Relaxed structures from a DFT study of CNH adsorbed on Si/Ti-terminated C54-TiSi2(131) (axes a < b < c)

They can include metastable forms and reference structures, such as a clean host or a free molecule. Learned potentials proposed many of the starting structures, and made any amorphous part.

A slab (CHNSi48Ti24), relaxed in rev-vdW-DF2 with the first 36 atoms held:
75
Lattice="11.2998 0 0 -0.3276 9.7828 0 0 0 22.5" pbc="T T F"
Ti 2.534 0.134 6.02
Si -0.004 1.211 6
Si 8.731 2.317 6.04
Ti 6.192 3.394 6.02
Si 3.653 4.472 6
Si 1.088 5.578 6.04
Ti 9.849 6.655 6.02
Si 7.311 7.733 6
Si 4.746 8.839 6.04
Si 6.667 0.95 6.576
Si 4.103 2.057 6.615
Ti 1.564 3.134 6.596
Si 10.325 4.211 6.576
Si 7.76 5.317 6.615
Ti 5.221 6.395 6.596
Si 2.682 7.472 6.576
Si 0.117 8.578 6.615
Ti 8.879 9.656 6.596
Si 4.083 0.167 8.302
Si 1.518 1.274 8.342
Ti 10.279 2.351 8.322
Si 7.74 3.428 8.302
Si 5.175 4.535 8.342
Ti 2.636 5.612 8.322
Si 0.098 6.689 8.302
Si 8.832 7.796 8.342
Ti 6.294 8.873 8.322
Si 8.189 1.013 8.918
Ti 5.651 2.09 8.898
Si 3.112 3.168 8.878
Si 0.547 4.274 8.918
Ti 9.308 5.351 8.898
Si 6.769 6.428 8.878
Si 4.204 7.535 8.918
Ti 1.666 8.612 8.898
Si 10.427 9.69 8.878
Si 0.525 2.379 10.623
Si 4.176 5.65 10.62
Si 7.828 8.923 10.626
Si 5.602 0.255 10.684
Ti 3.05 1.321 10.671
Si 9.256 3.513 10.67
Ti 6.695 4.588 10.657
Si 1.607 6.778 10.694
Ti 10.36 7.851 10.675
Ti 9.726 1.044 11.231
Si 7.23 2.147 11.19
Ti 2.104 4.296 11.179
Si 10.858 5.403 11.17
Si 8.246 6.536 11.248
Ti 5.744 7.563 11.2
Si 3.241 8.662 11.182
Si 4.611 3.258 11.275
Si 0.621 9.771 11.305
Si 8.263 4.559 12.823
Ti 7.142 0.284 12.903
Si 4.68 1.267 12.894
Si 2.01 2.447 12.928
Ti 3.161 6.796 12.89
Si 0.687 7.776 12.942
Ti 10.814 3.612 12.986
Si 5.643 5.733 12.984
Si 9.288 8.982 12.95
Ti 6.196 3.256 13.446
Si 0.001 1.019 13.484
Si 8.707 2.171 13.53
Si 3.676 4.29 13.469
Si 1.284 5.285 13.501
Si 7.241 7.568 13.471
Si 4.761 8.623 13.535
Ti 2.217 9.772 13.457
Ti 9.818 6.482 13.562
C 10.796 4.78 14.593
N 10.349 5.765 15.35
H 10.62 5.918 16.323

A slab (CHNSi48Ti24), relaxed in rev-vdW-DF2 with the first 36 atoms held:
75
Lattice="11.2998 0 0 -0.3276 9.7828 0 0 0 22.5" pbc="T T F"
Ti 2.534 0.134 6.02
Si -0.004 1.211 6
Si 8.731 2.317 6.04
Ti 6.192 3.394 6.02
Si 3.653 4.472 6
Si 1.088 5.578 6.04
Ti 9.849 6.655 6.02
Si 7.311 7.733 6
Si 4.746 8.839 6.04
Si 6.667 0.95 6.576
Si 4.103 2.057 6.615
Ti 1.564 3.134 6.596
Si 10.325 4.211 6.576
Si 7.76 5.317 6.615
Ti 5.221 6.395 6.596
Si 2.682 7.472 6.576
Si 0.117 8.578 6.615
Ti 8.879 9.656 6.596
Si 4.083 0.167 8.302
Si 1.518 1.274 8.342
Ti 10.279 2.351 8.322
Si 7.74 3.428 8.302
Si 5.175 4.535 8.342
Ti 2.636 5.612 8.322
Si 0.098 6.689 8.302
Si 8.832 7.796 8.342
Ti 6.294 8.873 8.322
Si 8.189 1.013 8.918
Ti 5.651 2.09 8.898
Si 3.112 3.168 8.878
Si 0.547 4.274 8.918
Ti 9.308 5.351 8.898
Si 6.769 6.428 8.878
Si 4.204 7.535 8.918
Ti 1.666 8.612 8.898
Si 10.427 9.69 8.878
Si 5.682 0.183 10.608
Ti 3.019 1.312 10.622
Si 0.527 2.396 10.624
Ti 6.72 4.574 10.649
Si 4.14 5.704 10.607
Si 7.839 8.897 10.646
Si 9.262 3.517 10.695
Si 1.592 6.8 10.705
Ti 10.345 7.867 10.721
Ti 9.755 1.035 11.176
Si 7.239 2.138 11.216
Si 4.567 3.371 11.214
Ti 2.083 4.322 11.222
Si 10.878 5.417 11.195
Ti 5.744 7.537 11.242
Si 3.261 8.652 11.194
Si 0.959 0.001 11.312
Si 8.251 6.497 11.296
Si 4.61 1.372 12.448
Ti 10.812 3.534 12.884
Si 5.641 5.628 12.927
Ti 3.158 6.79 12.906
Si 2.012 2.458 12.983
Si 8.303 4.507 12.973
Si 0.714 7.841 12.982
Si 9.241 9.035 13.021
Ti 6.989 0.356 13.058
Ti 2.731 0.015 13.477
Si -0.013 1.042 13.511
Si 8.862 2.044 13.51
Ti 6.183 3.114 13.508
Si 3.604 4.304 13.535
Si 1.07 5.412 13.524
Ti 9.84 6.541 13.456
Si 7.238 7.549 13.538
Si 4.869 8.338 13.894
C 4.929 0.461 14.07
N 5.865 1.367 14.668
H 6.178 1.109 15.612

A slab (CHNSi48Ti24), relaxed in rev-vdW-DF2 with the first 36 atoms held:
75
Lattice="11.2998 0 0 -0.3276 9.7828 0 0 0 22.5" pbc="T T F"
Ti 2.534 0.134 6.02
Si -0.004 1.211 6
Si 8.731 2.317 6.04
Ti 6.192 3.394 6.02
Si 3.653 4.472 6
Si 1.088 5.578 6.04
Ti 9.849 6.655 6.02
Si 7.311 7.733 6
Si 4.746 8.839 6.04
Si 6.667 0.95 6.576
Si 4.103 2.057 6.615
Ti 1.564 3.134 6.596
Si 10.325 4.211 6.576
Si 7.76 5.317 6.615
Ti 5.221 6.395 6.596
Si 2.682 7.472 6.576
Si 0.117 8.578 6.615
Ti 8.879 9.656 6.596
Si 4.083 0.167 8.302
Si 1.518 1.274 8.342
Ti 10.279 2.351 8.322
Si 7.74 3.428 8.302
Si 5.175 4.535 8.342
Ti 2.636 5.612 8.322
Si 0.098 6.689 8.302
Si 8.832 7.796 8.342
Ti 6.294 8.873 8.322
Si 8.189 1.013 8.918
Ti 5.651 2.09 8.898
Si 3.112 3.168 8.878
Si 0.547 4.274 8.918
Ti 9.308 5.351 8.898
Si 6.769 6.428 8.878
Si 4.204 7.535 8.918
Ti 1.666 8.612 8.898
Si 10.427 9.69 8.878
Si 0.531 2.373 10.614
Si 9.306 3.466 10.593
Ti 6.707 4.56 10.612
Si 4.152 5.655 10.58
Si 7.824 8.911 10.627
Si 5.59 0.271 10.713
Ti 3.049 1.328 10.682
Si 1.604 6.794 10.702
Ti 10.359 7.855 10.675
Ti 9.729 1.031 11.23
Si 7.236 2.148 11.2
Ti 2.086 4.306 11.234
Si 10.891 5.414 11.182
Si 3.236 8.672 11.194
Si 4.607 3.273 11.274
Si 8.253 6.502 11.291
Ti 5.744 7.558 11.264
Si 0.63 9.771 11.281
Si 8.415 4.442 12.748
Ti 7.127 0.316 12.929
Ti 10.802 3.515 12.862
Si 5.52 5.682 12.87
Ti 3.137 6.794 12.9
Si 4.675 1.327 12.975
Si 2.002 2.455 12.973
Si 0.661 7.791 12.977
Si 9.332 8.994 13.013
Si 7.28 7.684 13.383
Ti 2.537 0.002 13.463
Si -0.024 1.051 13.501
Ti 6.277 3.412 13.511
Si 3.585 4.322 13.534
Si 1.035 5.404 13.531
Ti 9.784 6.486 13.475
Si 4.689 8.706 13.529
Si 8.793 2.083 13.609
C 7.111 5.096 14.182
N 7.745 6.328 14.594
H 7.598 6.557 15.586

A slab (CHNSi48Ti24), relaxed in rev-vdW-DF2 with the first 36 atoms held:
75
Lattice="11.2998 0 0 -0.3276 9.7828 0 0 0 22.5" pbc="T T F"
Ti 2.534 0.134 6.02
Si -0.004 1.211 6
Si 8.731 2.317 6.04
Ti 6.192 3.394 6.02
Si 3.653 4.472 6
Si 1.088 5.578 6.04
Ti 9.849 6.655 6.02
Si 7.311 7.733 6
Si 4.746 8.839 6.04
Si 6.667 0.95 6.576
Si 4.103 2.057 6.615
Ti 1.564 3.134 6.596
Si 10.325 4.211 6.576
Si 7.76 5.317 6.615
Ti 5.221 6.395 6.596
Si 2.682 7.472 6.576
Si 0.117 8.578 6.615
Ti 8.879 9.656 6.596
Si 4.083 0.167 8.302
Si 1.518 1.274 8.342
Ti 10.279 2.351 8.322
Si 7.74 3.428 8.302
Si 5.175 4.535 8.342
Ti 2.636 5.612 8.322
Si 0.098 6.689 8.302
Si 8.832 7.796 8.342
Ti 6.294 8.873 8.322
Si 8.189 1.013 8.918
Ti 5.651 2.09 8.898
Si 3.112 3.168 8.878
Si 0.547 4.274 8.918
Ti 9.308 5.351 8.898
Si 6.769 6.428 8.878
Si 4.204 7.535 8.918
Ti 1.666 8.612 8.898
Si 10.427 9.69 8.878
Si 0.502 2.389 10.648
Si 4.178 5.658 10.62
Si 7.83 8.921 10.604
Si 5.587 0.254 10.664
Ti 3.046 1.326 10.666
Si 9.253 3.512 10.699
Ti 6.706 4.591 10.688
Si 1.625 6.777 10.675
Ti 10.361 7.848 10.674
Si 7.198 2.138 11.15
Ti 2.099 4.303 11.191
Si 10.883 5.411 11.165
Ti 5.746 7.573 11.219
Si 3.238 8.677 11.182
Si 0.64 9.772 11.218
Ti 9.716 1.042 11.279
Si 4.6 3.269 11.277
Si 8.259 6.541 11.265
Ti 7.136 0.261 12.86
Si 4.687 1.293 12.894
Si 2.033 2.452 12.916
Si 8.298 4.573 12.861
Ti 3.168 6.825 12.881
Si 0.689 7.844 12.93
Si 9.269 8.937 12.941
Ti 10.783 3.628 12.993
Si 5.634 5.736 12.977
Ti 2.557 0.015 13.435
Ti 6.188 3.275 13.428
Si 1.152 5.432 13.438
Ti 9.879 6.51 13.446
Si 3.625 4.34 13.483
Si 7.261 7.571 13.51
Si 4.76 8.657 13.536
Si 0.017 0.848 13.574
Si 8.629 2.128 13.603
C 10.274 2.127 14.543
N 10.741 3.254 15.11
H 0.369 3.189 15.553
